Relaxed surfaces of TlLa4AlTiTa4O20 (P21)

Miller indices refer to the conventional cell with roughly a = 7.8 Å, b = 5.6 Å, c = 18.6 Å, beta = 96.0°. A slab's termination, or an adsorbate's site, needn't be the most stable one. Unless it was free, the lattice is the bulk crystal's, which may come from another functional.

A (001) slab (2 Al, 8 La, 40 O, 8 Ta, 2 Ti and 2 Tl atoms), relaxed in r2SCAN:
62
Lattice="5.5449 0 0 0 7.8898 0 0 0 32.6191" pbc="T T F"
O 4.309 1.898 7.956
O 4.301 5.958 7.989
O 1.679 2.014 8.237
O 1.662 5.842 8.258
La 3.059 3.939 8.701
La 3.042 7.846 8.749
Ta 0.129 1.96 9.274
O 5.432 3.925 9.348
Ta 0.128 5.879 9.34
O 0.145 7.877 9.372
O 3.895 1.866 10.532
O 3.898 6.02 10.563
O 1.22 2.086 10.954
O 1.238 5.796 10.966
Ta 2.757 1.998 12.084
Ta 2.772 5.873 12.179
O 2.707 0.008 12.287
O 2.868 3.933 12.27
Tl 5.523 7.852 12.253
O 4.121 1.972 13.603
O 4.148 5.917 13.613
O 1.531 1.996 13.775
O 1.519 5.9 13.782
Ti 5.534 2.026 14.901
Al 5.537 5.896 14.908
La 2.808 3.961 14.963
La 2.789 7.875 15
O 5.502 3.954 15.099
O 5.521 7.875 15.102
O 4.005 1.985 16.234
O 4.031 5.907 16.186
O 1.258 1.983 16.433
O 1.233 5.905 16.385
O 2.748 0.015 17.517
O 2.73 3.936 17.52
La 0.017 0.014 17.619
Al 2.765 1.994 17.711
La 0.035 3.929 17.656
Ti 2.762 5.864 17.718
O 4.292 1.99 18.837
O 4.304 5.894 18.844
O 1.375 1.973 19.006
O 1.349 5.918 19.017
O 0.095 3.957 20.349
O 5.48 7.882 20.332
Tl 2.75 0.038 20.366
Ta 0 2.017 20.44
Ta 5.529 5.892 20.535
O 4.01 2.094 21.653
O 3.992 5.804 21.665
O 1.126 1.87 22.056
O 1.123 6.023 22.087
O 2.917 0.013 23.248
Ta 2.901 2.011 23.279
O 2.66 3.965 23.272
Ta 2.901 5.93 23.346
La 0.269 0.044 23.87
La 0.287 3.95 23.918
O 4.435 2.047 24.361
O 4.451 5.875 24.382
O 1.529 1.932 24.63
O 1.537 5.992 24.664

A (11-4) slab (8 Al, 32 La, 160 O, 32 Ta, 8 Ti and 8 Tl atoms), relaxed in r2SCAN with the first 92 atoms held:
248
Lattice="9.6434 0 0 -4.7127 25.2855 0 0 0 28.9628" pbc="T T F"
Ta 6.474 2.24 12.15
O 2.654 0.357 12.207
O -0.791 22.283 12.299
Ta 3.304 24.041 12.274
Tl -1.495 13.697 12.448
O 3.251 13.71 12.53
La -3.232 22.307 12.523
O 6.516 6.731 12.591
O 4.906 10.038 12.633
La 0.061 10.159 12.611
O 3.967 22.143 12.56
La 1.64 6.683 12.694
Tl 3.228 3.115 12.822
O 4.385 16.408 12.843
O 8.01 3.212 12.861
O -2.454 20.023 12.921
O 2.396 19.817 13.038
La -0.024 20.055 13.039
O -4.55 24.562 12.987
Ta 4.883 14.591 13.142
Ta 3.292 18.122 13.068
O -0.538 16.225 13.208
O 7.38 9.142 13.324
Ti 6.455 10.958 13.348
O 0.882 12.686 13.346
O 2.576 9.031 13.442
O 5.601 12.642 13.52
O 0.775 2.02 13.638
O -0.749 5.659 13.609
O 4.014 5.857 13.605
Al 8.077 7.369 13.569
Ta -0.005 3.833 13.724
O 5.7 1.641 13.787
Ta 1.576 0.301 13.868
O 4.836 18.989 13.932
La 0.075 23.865 14.011
O 2.555 23.921 14.036
O 6.553 15.117 14.112
O -2.306 23.78 14.224
O 0.068 8.259 14.271
O -1.502 11.587 14.332
La 3.265 11.717 14.266
O 1.712 4.676 14.433
La 4.872 8.198 14.414
O -2.314 17.789 14.53
O 0.883 21.693 14.621
O 2.497 17.557 14.734
O -3.868 21.423 14.74
La 3.289 21.394 14.732
Ta -3.069 19.601 14.798
O 3.155 1.066 14.901
Ta -1.482 16.064 14.935
O 0.964 10.721 15.003
O 4.129 14.221 14.982
Al 0.104 12.504 15.064
O 5.77 10.538 15.154
O -0.767 14.183 15.216
O 2.495 7.142 15.29
O 7.203 7.361 15.253
Ti 1.722 8.919 15.29
O -1.328 20.313 15.334
O 4.297 3.645 15.36
Ta 3.286 5.294 15.505
Ta 4.828 1.809 15.63
O -0.534 3.411 15.562
O 0.733 0.052 15.654
Tl 4.96 16.751 15.803
La 7.936 0.075 15.878
O 3.328 9.784 15.946
O 0.063 16.763 15.885
O 0.778 25.197 15.915
La -1.548 9.737 16.049
O 1.718 13.092 15.988
La 6.516 13.213 15.966
Tl 0.04 6.169 16.177
O 4.822 6.266 16.216
O 1.197 19.462 16.198
O 6.618 2.33 16.342
O 4.001 23.077 16.276
Ta 0.104 21.176 16.423
O -0.792 22.871 16.393
La -3.212 23.109 16.394
Ta 1.694 17.645 16.497
O 5.917 19.278 16.563
O 4.192 12.195 16.679
Ti 3.266 14.012 16.703
O -2.306 15.739 16.701
O -0.613 12.085 16.797
Al 4.889 10.422 16.924
O 2.413 15.696 16.875
O 5.706 8.712 16.964
O 0.826 8.911 16.96
Tl 0.786 10.087 6.912
O 1.995 14.343 7.424
O 3.885 11.703 7.478
O 4.504 8.675 7.563
O 7.339 4.214 7.987
O -2.148 15.275 8.093
O -3.85 23.205 8.117
Tl 1.128 24.822 8.123
O -0.422 11.875 8.182
Ta 3.333 13.4 8.212
O 8.827 0.947 8.266
Al 6.982 5.843 8.444
O 1.101 8.199 8.403
Ta 4.748 10.234 8.406
O 4.51 20.878 8.402
O 4.735 14.511 8.626
O 4.092 1.385 8.669
O 2.711 4.816 8.684
La -0.158 14.435 8.704
Ti 8.377 2.788 8.802
O -2.51 19.589 8.821
O 6.548 10.495 8.859
Ta -3.419 21.238 8.93
O 5.387 6.002 9.005
O 1.226 22.323 9.049
Ta -4.593 24.681 8.957
La 3.161 7.013 9.126
O 2.233 19.058 9.078
La -0.008 19.21 9.149
La 4.596 3.633 9.294
O 8.02 6.887 9.314
O 0.067 3.72 9.43
O 0.632 16.761 9.456
Ta 6.43 15.161 9.643
O -1.651 22.074 9.599
O 1.58 0.131 9.721
Ta -1.434 11.475 9.69
O -2.218 13.212 9.705
O 5.553 16.83 9.736
La 3.085 17.151 9.712
O 2.562 12.966 9.792
Ti 0.207 7.928 9.918
O -0.855 9.557 10.028
O 3.99 9.842 10.015
O 7.335 2.664 10.21
Al 1.659 4.367 10.156
O -0.427 24.467 10.209
Ta 3.296 0.889 10.321
O 0.935 6.175 10.263
La 3.061 20.952 10.348
O 4.122 23.885 10.338
O 2.532 2.718 10.362
Ta 0.008 22.591 10.45
O -1.644 15.787 10.646
O 5.682 20.95 10.69
O 0.101 12.022 10.815
O 0.619 20.619 10.839
La 6.648 8.683 11.036
O 4.916 1.778 11.139
O 3.3 5.287 11.09
O 1.665 8.611 11.058
O 0.857 14.657 11.09
La 8.26 5.188 11.206
La -3.259 18.566 11.164
O 4.028 18.643 11.244
O -0.77 18.291 11.258
O 5.65 14.489 11.389
Ta 0.065 16.542 11.407
O 4.266 7.697 11.514
O 5.844 4.273 11.606
O 7.304 11.03 11.606
Ta 1.704 12.951 11.64
O 1.671 23.27 11.565
Al 3.268 9.46 11.72
O -0.775 7.569 11.837
O 0.778 4.291 11.948
O 2.442 11.142 11.915
O 1.828 17.242 11.91
O 7.44 0.616 11.978
Ti 4.837 5.857 12.005
La 1.632 1.958 17.017
Ta 6.467 6.954 17.014
O 2.501 4.791 17.138
O 1.722 22.029 17.073
O 7.233 5.12 17.243
Ta 7.99 3.315 17.285
O 4.095 1.779 17.414
La 0.169 14.682 17.462
O 3.341 18.132 17.503
O 6.538 11.333 17.615
O 8.939 1.598 17.663
La 1.595 11.197 17.708
O 4.952 14.548 17.72
O 8.12 7.637 17.849
O 2.584 24.597 17.963
O -2.588 25.071 17.967
O -0.004 4.141 18.126
O -0.364 20.689 18.22
O 4.026 20.804 18.15
Ta 3.256 22.647 18.195
O 2.459 13.47 18.346
Al 6.404 15.463 18.286
O 0.846 17.184 18.339
Ta 4.856 19.108 18.317
O -2.014 13.95 18.398
La 0.223 24.294 18.373
O 6 17.225 18.489
O 4.044 10.277 18.575
O -0.792 10.145 18.65
Ti -1.56 11.833 18.663
O 0.979 6.621 18.784
O 5.732 6.679 18.899
O -2.424 22.385 18.897
O 4.85 23.45 18.908
Ta 0.106 8.309 18.985
O 7.21 3.211 19.099
O 2.279 2.921 19.161
Ta 1.554 4.685 19.176
La 4.732 2.684 19.402
O 0.128 12.656 19.421
La 3.002 16.393 19.515
O -3.389 19.833 19.533
Ta -1.66 20.73 19.585
O 2.069 22.724 19.645
Ta -2.991 24.275 19.602
La 8.128 0.639 19.662
O 5.764 0.827 19.749
O 1.615 9.257 19.715
La 4.835 12.973 19.702
La 8.054 5.552 19.904
O 0.741 15.047 19.923
O 3.388 5.233 19.986
Al 1.758 13.448 19.985
O 4.25 18.334 19.989
O -1.089 18.754 19.999
O 6.165 15.173 20.134
Ti 0.099 17.317 20.119
Ta 3.403 10.03 20.28
O 2.449 11.717 20.262
O 7.19 12.079 20.28
O -1.288 24.425 20.258
Ta 4.676 6.517 20.388
O -0.901 7.77 20.434
O 0.605 0.141 20.558
O 0.461 4.733 20.656
O 3.217 14.279 20.677
La -3.137 17.652 20.696
La -1.375 14.203 20.77
O 4.011 8.206 20.911
O 1.559 17.641 20.956
O -0.984 21.292 21.137
O 4.751 10.882 21.226
O -1.21 16.434 21.183
Tl 1.5 20.996 21.329
O 5.972 5.712 21.375
Tl 7.002 9.921 21.591

A (012) slab (6 Al, 24 La, 120 O, 24 Ta, 6 Ti and 6 Tl atoms), relaxed in r2SCAN with the first 62 atoms held:
186
Lattice="7.8898 0 0 -1.9593 21.7409 0 0 0 29.4468" pbc="T T F"
O 1.835 9.902 12.607
O 6.064 10.046 12.589
Ti 2.027 1.604 12.736
Al 5.895 1.617 12.739
O -0.015 1.789 12.812
O 3.955 1.8 12.795
La 0.01 12.646 12.939
O -0.069 15.04 12.857
O 4.03 15.133 12.877
Tl 0.036 7.708 13.12
La 3.951 12.703 13.139
O 0.042 21.597 13.468
O 3.934 21.604 13.463
O 1.997 5.638 13.664
O 5.889 5.636 13.672
Ta 0.035 19.497 13.686
O 5.943 19.768 13.748
O -0.134 17.604 13.848
Ta 3.91 19.593 13.755
O 1.971 19.662 13.879
O 4.096 17.657 13.983
La 0.009 3.936 14.139
La 3.937 3.959 14.173
O 1.901 12.083 14.292
O 3.96 10.374 14.409
O 6 12.146 14.363
O 1.971 15.85 14.433
O 5.907 2.259 14.549
O 1.982 2.277 14.594
Ta 2.032 10.087 14.57
Ta 5.929 10.134 14.628
Ta 0.002 15.773 14.749
O 5.767 8.222 14.835
O 0.005 10.128 14.755
O 5.926 15.664 14.815
Ta 3.898 15.847 14.762
O 2.12 8.213 14.932
La 3.953 0.221 15.179
La -0.009 0.262 15.184
O 0.092 13.948 15.329
O 3.871 13.926 15.283
O -0.012 6.268 15.412
O 3.959 6.204 15.567
Ta 2.02 6.346 15.568
Ta 5.895 6.452 15.619
O 0.013 20.113 15.611
O 3.959 20.126 15.656
O 1.971 4.422 16.012
O 5.918 4.467 16.002
Tl 5.894 18.259 16.154
O 0.015 2.456 16.431
O 3.935 2.466 16.413
Al 1.995 2.603 16.547
O 5.839 10.5 16.508
O 2.059 10.551 16.505
La 1.979 13.019 16.55
La 5.92 13.222 16.503
O 0.163 16.508 16.526
Ti 5.863 2.612 16.556
O 3.81 16.427 16.58
O 1.983 0.707 16.851
O 5.908 0.659 16.858
Tl -0.227 11.788 7.075
O 3.972 4.751 7.809
O -0.115 4.772 7.876
O 1.467 13.271 7.934
Ti 2.052 4.372 8.014
O 6.241 13.642 7.987
Al 5.956 4.375 8.191
O -0.066 17.639 8.151
O 4.014 17.737 8.188
O 2.022 2.654 8.303
O 5.873 2.688 8.616
La -0.01 15.36 8.603
La 4.09 15.533 8.634
O 3.938 0.816 8.722
O 0.012 0.945 8.779
Ta 1.977 0.608 9.003
O 1.981 8.244 9.029
O -0.041 20.549 9.021
Ta 5.897 0.666 9.081
O 5.908 8.213 9.118
O 4.019 20.582 9.054
La -0.004 6.945 9.549
O 3.956 13.091 9.536
La 3.945 6.967 9.607
O 2.061 15.049 9.64
O 1.994 4.977 9.665
Ta 2.008 12.964 9.742
O 5.852 5.131 9.767
O 5.939 11.036 9.768
Ta 0.002 18.532 9.773
Ta 3.861 18.63 9.832
O 1.991 11.018 9.928
Ta 5.937 13.02 9.865
O 1.961 18.751 9.859
O 5.91 15.09 10.017
O -0.001 13.044 10.119
O 5.938 18.605 10.077
La -0.028 3.118 10.524
La 4.002 3.107 10.497
O 0.078 16.821 10.65
O 3.896 16.856 10.646
O 2.067 1.287 10.72
O -0.007 9.105 10.668
Ta 1.985 9.314 10.731
Ta 5.916 9.435 10.736
O 5.81 1.168 10.848
O 3.954 9.16 10.775
O 1.999 7.175 11.256
O 5.846 7.286 11.418
Tl 5.918 20.865 11.371
O 3.915 5.236 11.645
O 0.016 5.262 11.597
O 5.788 13.043 11.742
O 2.082 13.359 11.683
O 3.948 19.332 11.81
O 0.041 19.365 11.787
Al 2.008 5.487 11.889
Ti 5.859 5.555 11.856
La 1.988 15.927 11.896
O 5.923 3.418 12.005
O 1.962 3.533 11.993
La 5.914 16.493 11.99
O 1.898 6.931 17.382
O 6.001 7.068 17.359
O 5.909 20.764 17.448
Ti 0.079 20.411 17.499
Al 3.953 20.465 17.494
O 2.011 20.707 17.481
O 0.025 12.201 17.613
O 3.933 12.306 17.646
La 0.001 9.67 17.667
La 3.966 9.603 17.756
Tl -0.012 5.187 18.01
O -0.044 18.795 18.312
O 4.054 18.819 18.304
O 1.998 2.884 18.395
O 5.892 2.842 18.493
O 5.955 16.76 18.48
Ta 0.025 16.672 18.58
Ta 3.924 16.843 18.619
O 1.982 16.993 18.714
La 0.043 1.027 18.772
La 3.912 1.025 18.839
O 0.126 14.751 18.855
O 1.955 9.184 18.951
O 5.952 9.239 19.017
O 3.885 14.83 19.005
O 5.934 12.867 19.166
O 0.011 21.388 19.181
O 3.964 21.421 19.204
O 3.979 7.421 19.38
O -0.004 7.396 19.484
Ta -0.001 12.922 19.503
Ta 3.953 13.011 19.502
O 1.981 12.756 19.613
Ta 2.031 7.313 19.703
O 0.027 10.845 19.837
O 3.93 10.828 19.836
Ta 5.931 7.433 19.858
Ta 1.996 3.467 20.16
O 1.964 5.409 20.18
O 0.013 3.435 20.312
O 3.938 3.496 20.289
Ta 5.912 3.53 20.257
O 5.929 5.471 20.342
La 5.975 18.928 20.344
O -0.075 17.249 20.39
O 4.096 17.283 20.44
La 1.905 18.9 20.479
O 2.005 1.675 20.875
La 1.988 10.437 20.909
O 1.982 21.529 20.927
O 5.933 21.57 20.941
La 5.909 10.708 20.973
Al 0.007 21.549 20.991
O 5.879 1.858 21.136
Ti 3.971 21.534 21.054
O 2.05 8.147 21.334
O -0.407 12.846 21.341
O 4.383 12.822 21.35
O 5.887 8.307 21.448
O 0.01 19.832 21.452
O 3.951 19.819 21.535
Tl 5.878 14.75 21.933

A (012) slab (10 Al, 40 La, 200 O, 40 Ta, 10 Ti and 10 Tl atoms), relaxed in r2SCAN with the first 62 atoms held:
310
Lattice="7.8898 0 0 -1.9593 21.7409 0 0 0 38.9853" pbc="T T F"
O 1.835 7.074 17.376
O 6.064 7.218 17.359
Ti 0.068 20.517 17.505
Al 3.936 20.529 17.508
O -0.069 12.212 17.626
O 4.03 12.304 17.647
O 1.995 20.713 17.564
O 5.916 20.701 17.581
La 0.01 9.818 17.708
Tl 0.036 4.88 17.89
La 3.951 9.874 17.908
O 0.042 18.769 18.238
O 3.934 18.775 18.232
O 1.997 2.809 18.433
O 5.889 2.807 18.442
Ta 0.035 16.669 18.455
Ta 3.91 16.765 18.524
O 5.943 16.939 18.517
O -0.134 14.776 18.617
O 1.971 16.833 18.648
O 4.096 14.829 18.752
La 0.009 1.107 18.908
La 3.937 1.131 18.942
O 1.901 9.255 19.061
O 6 9.317 19.133
O 3.96 7.546 19.178
O 1.971 13.022 19.202
Ta 2.032 7.258 19.339
O 3.948 21.172 19.318
Ta 5.929 7.306 19.397
O 0.023 21.189 19.363
O 0.005 7.3 19.524
Ta 0.002 12.944 19.518
Ta 3.898 13.018 19.532
O 5.767 5.394 19.605
O 5.926 12.836 19.584
O 2.12 5.385 19.702
La 1.993 19.134 19.949
La 5.922 19.175 19.953
O 0.092 11.119 20.098
O 3.871 11.098 20.052
O -0.012 3.439 20.181
O 3.959 3.376 20.337
Ta 2.02 3.517 20.337
Ta 5.895 3.624 20.389
O 0.013 17.285 20.38
O 3.959 17.298 20.425
O 1.971 1.593 20.782
O 5.918 1.639 20.772
Tl 5.894 15.431 20.923
O 1.976 21.379 21.182
O 5.945 21.369 21.2
O 2.059 7.723 21.274
O 5.839 7.672 21.277
La 1.979 10.191 21.319
La 5.92 10.393 21.272
O 3.81 13.599 21.35
O 0.163 13.68 21.295
Al 0.035 21.516 21.316
Ti 3.904 21.524 21.326
O 0.024 19.619 21.621
O 3.949 19.571 21.627
Tl -0.228 11.655 7.093
O 4.005 4.713 7.7
O -0.171 4.769 7.838
Ti 2.139 4.313 7.922
O 1.437 13.238 7.925
O 6.241 13.582 7.959
O -0.082 17.606 8.044
O 4.027 17.714 8.058
O 2.071 2.59 8.214
Al 5.949 4.326 8.154
O 5.849 2.625 8.529
La -0.027 15.32 8.575
La 4.077 15.494 8.603
O 3.949 0.743 8.713
O 0.023 0.943 8.794
Ta 1.991 0.62 8.99
O 5.919 8.138 9.021
O 1.987 8.172 8.958
O -0.07 20.527 8.975
O 4.069 20.566 8.98
Ta 5.895 0.692 9.061
O 2.037 4.966 9.538
La -0.005 6.817 9.497
O 3.936 13.074 9.507
La 3.956 6.86 9.592
O 5.981 11.008 9.639
O 2.055 15.04 9.604
Ta 0.008 18.545 9.621
Ta 3.878 18.654 9.644
O 5.81 5.07 9.743
Ta 1.979 12.93 9.715
O 1.97 18.738 9.722
Ta 5.906 12.956 9.803
O 1.963 11.007 9.865
O 5.892 15.066 9.978
O 5.939 18.565 10.007
O -0.015 13.064 10.144
La 0.003 3.097 10.57
La 3.989 3.083 10.591
O 0.003 9.055 10.564
O 3.962 9.135 10.63
Ta 1.992 9.239 10.613
Ta 5.926 9.358 10.592
O 0.099 16.836 10.567
O 3.881 16.885 10.556
O 2.075 1.258 10.702
O 5.818 1.145 10.834
O 2.017 7.151 11.237
Tl 5.945 20.933 11.283
O 5.858 7.258 11.363
O 0.024 5.3 11.55
O 3.921 5.259 11.657
O 5.743 12.97 11.692
O 2.082 13.402 11.669
O 0.068 19.325 11.707
O 3.92 19.345 11.713
La 2.002 15.98 11.827
O 1.96 3.562 11.919
Al 2.01 5.472 11.941
Ti 5.875 5.512 11.865
La 5.914 16.586 11.88
O 5.95 3.428 11.976
O 6.049 9.994 12.436
O 1.874 9.849 12.492
O 0.015 1.817 12.696
O 3.951 1.882 12.746
Al 5.899 1.631 12.809
La -0.027 12.753 12.814
O -0.137 15.11 12.834
Ti 2.005 1.62 12.861
O 4.104 15.19 12.858
Tl 0.046 7.797 13.079
La 3.922 12.767 13.11
O 0.072 21.633 13.396
O 3.931 21.644 13.434
Ta 0.051 19.475 13.55
Ta 3.918 19.59 13.566
O 1.98 5.556 13.721
O 5.904 5.551 13.686
O 5.953 19.815 13.686
O -0.168 17.61 13.821
O 1.983 19.654 13.805
O 4.137 17.672 13.895
O 1.863 12.062 14.232
La -0.016 3.937 14.329
O 3.953 10.363 14.305
O 6.004 12.133 14.325
La 3.96 3.96 14.356
O 1.975 15.874 14.391
O 5.941 2.317 14.52
Ta 2.023 10.115 14.472
Ta 5.923 10.161 14.504
O 1.965 2.315 14.555
O 0 10.088 14.618
O 5.774 8.197 14.776
Ta 0.003 15.763 14.755
Ta 3.913 15.848 14.761
O 2.106 8.192 14.883
O 5.927 15.69 14.863
La 3.983 0.075 15.243
La 7.856 0.119 15.252
O 0.101 13.95 15.314
O 3.853 13.947 15.277
O -0.017 6.274 15.403
O 3.961 6.215 15.562
Ta 2.022 6.402 15.593
Ta 5.903 6.509 15.635
O 0.021 20.183 15.577
O 3.966 20.191 15.615
O 1.981 4.41 16.026
O 5.907 4.471 16.014
Tl 5.883 18.275 16.139
O 0.014 2.464 16.409
O 3.938 2.458 16.383
O 2.056 10.523 16.43
O 5.839 10.457 16.415
La 5.922 13.184 16.502
O 0.176 16.526 16.509
Al 2 2.6 16.606
Ti 5.874 2.6 16.606
La 1.973 12.988 16.555
O 3.801 16.468 16.554
O 1.979 0.725 16.836
O 5.913 0.674 16.865
O 1.868 4.208 22.127
O 6.022 4.33 22.124
Ti 0.056 17.716 22.278
Al 3.945 17.717 22.263
O 1.999 17.882 22.31
O 5.915 17.918 22.305
O -0.049 9.432 22.41
O 4.011 9.509 22.437
La 0.004 7.083 22.562
Tl 0.044 2.026 22.727
La 3.963 7.094 22.706
O -0.01 15.971 23.006
O 3.992 15.978 23.013
O 5.911 0.002 23.177
Ta 0.05 13.82 23.247
O 0 21.706 23.194
Ta 3.915 13.906 23.318
O 5.946 14.029 23.261
O 1.977 14.113 23.362
O 0.037 11.96 23.501
O 3.942 12.017 23.619
La 5.973 20.144 23.649
La 1.925 20.175 23.651
O 1.924 6.439 23.827
O 5.981 6.467 23.88
O 3.964 4.704 23.953
O 3.941 18.407 24.043
Ta 2.044 4.428 24.12
O 1.977 10.059 24.144
O 0.03 18.452 24.067
O 0.007 4.505 24.209
Ta 5.945 4.498 24.167
O 5.931 10.155 24.265
Ta 0.008 10.124 24.437
Ta 3.924 10.175 24.43
O 2.111 2.566 24.533
O 5.774 2.609 24.517
La 1.979 16.313 24.642
La 5.945 16.304 24.674
O -0.017 8.237 24.839
O 3.974 8.236 24.838
O 3.95 0.537 25.076
O -0.01 0.732 25.068
O 0.018 14.469 25.121
O 3.961 14.473 25.179
Ta 2.015 0.746 25.298
Ta 5.868 0.837 25.308
O -0.062 20.547 25.549
O 4.038 20.596 25.531
Tl 5.907 12.548 25.844
O 5.939 18.569 25.909
Al 0.023 18.741 25.938
O 1.985 18.701 25.893
Ti 3.919 18.731 25.882
O 2.043 4.876 26.016
La 1.973 7.369 26.019
O 5.866 4.922 26.06
La 5.915 7.383 26.168
O 0.086 10.657 26.244
O 3.901 10.642 26.255
O 3.889 16.836 26.302
O 0.092 16.898 26.25
O 5.909 15.156 26.93
Ti 0.099 14.793 27.034
Al 3.945 14.846 27.011
O 2.006 15.057 26.991
O 1.996 1.329 27.065
O 5.89 1.408 27.053
O 0.097 6.622 27.25
La 0.015 4.027 27.313
O 3.853 6.699 27.271
La 3.957 3.978 27.367
Tl 5.895 21.23 27.573
O -0.025 13.188 27.878
O 4.039 13.195 27.855
O 0.014 19.003 27.887
O 3.962 18.951 28.009
O 5.957 11.215 28.206
La 1.969 17.235 28.189
La 5.954 17.215 28.17
Ta 0.023 11.066 28.324
Ta 3.925 11.234 28.301
O 1.978 11.355 28.309
O 1.966 3.583 28.562
O 5.945 3.632 28.585
O 0.015 15.852 28.632
O 0.061 9.168 28.705
O 3.934 9.229 28.748
O 3.961 15.849 28.662
O 5.928 7.166 28.763
O 0.001 1.807 29.016
O 3.964 1.836 29.033
Ta 0.006 7.296 29.165
Ta 3.943 7.387 29.151
Ta 2.012 1.688 29.335
O 1.977 7.154 29.332
Ta 5.922 1.792 29.426
O 0.038 5.207 29.448
O 3.921 5.205 29.449
Ta 0.033 19.59 29.656
O 1.98 19.633 29.729
Ta 3.947 19.644 29.752
O 5.944 19.552 29.808
O -0.005 21.543 29.787
O 3.984 21.596 29.875
La 1.93 13.419 30.034
La 5.964 13.43 29.952
O -0.033 11.726 30.07
O 4.037 11.752 30.084
Al 0.015 16.03 30.447
O 1.987 15.972 30.351
O 5.93 16.016 30.369
O 0.06 17.858 30.439
La 1.99 4.813 30.543
Ti 3.96 16.029 30.513
La 5.909 5.059 30.577
O 3.909 18.022 30.714
O 1.997 2.534 30.962
O 5.919 2.672 31.019
O -0.445 7.167 30.987
O 4.398 7.182 30.983
O 0.008 14.336 30.973
O 3.956 14.321 31.075
Tl 5.877 9.101 31.568

A (100) slab (4 Al, 16 La, 80 O, 16 Ta, 4 Ti and 4 Tl atoms), relaxed in r2SCAN with the first 59 atoms held:
124
Lattice="5.5449 0 0 0 18.8023 0 0 0 31.0611" pbc="T T F"
O 5.521 1.615 12.084
La 2.833 1.755 12.067
La 0.061 17.869 12.333
O 2.749 18.01 12.316
O 0.115 15.244 12.63
O 2.537 12.264 12.943
La 0.256 10.916 13.076
O 1.477 8.773 13.22
Ta 0.049 7.397 13.391
O 4.337 8.978 13.358
O 1.317 5.969 13.452
Ta 2.816 4.704 13.685
O 4 6.264 13.709
O 1.539 3.135 13.874
O 4.18 3.289 13.883
Al 0.022 2.002 13.994
O 4.054 0.734 14.14
O 1.251 0.536 14.16
Ti 2.798 18.013 14.254
O 1.375 16.712 14.446
O 4.32 16.892 14.398
O 4.001 14.077 14.571
Ta 0.033 15.206 14.581
O 4.278 11.287 14.935
Ta 2.847 12.563 14.892
O 1.139 13.687 14.91
O 1.594 10.984 15.128
La 2.885 8.97 15.259
O 0.187 7.737 15.394
Tl 0.016 4.835 15.667
O 2.721 4.77 15.722
O 5.542 2.024 15.983
La 2.816 2.127 15.978
La 0.044 18.319 16.269
O 2.77 18.422 16.265
O 5.494 15.676 16.525
Tl 2.788 15.611 16.58
O 2.96 12.709 16.853
La 0.113 11.477 16.988
O 4.366 9.462 17.119
O 3.911 6.759 17.337
O 1.505 9.16 17.312
Ta 0.075 7.883 17.356
Ta 2.806 5.24 17.666
O 1.229 6.369 17.676
O 1.548 3.554 17.849
O 4.148 3.734 17.801
Ti 0.026 2.433 17.993
O 1.281 0.911 18.107
O 4.024 1.109 18.087
Al 2.794 18.444 18.253
O 1.407 17.158 18.364
O 4.312 17.311 18.373
O 1.227 14.182 18.539
Ta 0.044 15.742 18.562
O 4.089 14.478 18.795
O 1.565 11.469 18.889
Ta 2.822 13.05 18.856
O 4.249 11.674 19.027
Tl 0.047 3.844 7.442
O 2.698 3.639 7.931
O 0.155 1.168 8.216
Tl 2.82 14.772 8.283
La 2.721 1.242 8.447
O 2.937 17.641 8.485
O 5.465 15.077 8.739
La 5.486 17.485 8.734
O 4.449 8.54 9.125
O 2.452 11.788 9.066
La 0.357 10.536 9.24
O 4.135 5.756 9.275
O 1.296 5.592 9.384
O 1.455 8.362 9.427
Ta 0.028 7.093 9.618
Ta 2.81 4.423 9.661
O 4.257 2.95 9.906
O 1.619 2.708 10.098
Ti 0.018 1.687 10.173
O 1.33 0.063 10.302
O 4.06 0.33 10.295
O 1.448 16.277 10.496
Al 2.786 17.562 10.458
O 4.339 16.562 10.634
O 3.91 13.748 10.681
Ta 0.029 14.87 10.653
O 1.055 13.261 10.807
Ta 2.775 12.25 10.879
O 4.265 10.875 11.026
O 1.542 10.54 11.132
La 3.026 8.758 11.246
O 5.272 7.282 11.431
O 2.866 4.448 11.718
La 3.025 9.452 19.191
O 5.405 8.155 19.329
O 2.844 5.228 19.635
O 5.508 2.518 19.865
La 2.801 2.562 19.972
O 2.767 18.714 20.14
La 0.023 18.757 20.268
O 0.11 15.967 20.533
O 2.476 13.291 20.799
La 0.279 11.662 21.013
O 4.336 9.821 21.111
O 1.534 9.63 21.262
Ta 2.812 5.439 21.473
O 4.074 6.933 21.545
Ta 0.053 8.149 21.52
Al 0.025 2.867 21.641
O 1.434 4.074 21.684
O 4.178 1.446 21.798
O 1.384 1.454 21.769
O 4.166 4.099 21.791
O 1.438 6.851 21.804
Ti 2.799 0.048 21.952
O 4.242 17.601 22.284
Ta 0.051 16.14 22.371
O 1.358 17.624 22.379
Ta 2.814 13.525 22.619
O 4.215 12.153 22.7
O 1.417 14.887 22.95
O 4.215 14.892 22.932
La 3.141 10.056 23.015
O 5.237 8.755 23.234
O 1.709 12.079 23.152
